Relaxed surfaces of UO3 (Pm-3m)

Miller indices refer to the conventional cell with roughly a = 4.2 Å. A slab's termination, or an adsorbate's site, needn't be the most stable one. Unless it was free, the lattice is the bulk crystal's, which may come from another functional.

A (110) slab (15 O and 5 U atoms), relaxed in r2SCAN with the first 10 atoms held:
20
Lattice="4.1403 0 0 0 5.8553 0 0 0 30.0582" pbc="T T F"
U 0 0 12.101
O 2.07 0 12.101
O 0 1.464 13.565
O 0 4.391 13.565
U 0 2.928 15.029
O 2.07 2.928 15.029
O 0 1.464 16.493
O 0 4.391 16.493
U 0 0 17.957
O 2.07 0 17.957
O 0 4.125 7.817
O 2.07 2.694 8.987
U 0 2.918 9.135
O 0 1.573 10.521
O 0 4.507 10.69
O 0 4.507 19.368
O 0 1.573 19.537
U 0 2.918 20.923
O 2.07 2.694 21.071
O 0 4.125 22.241
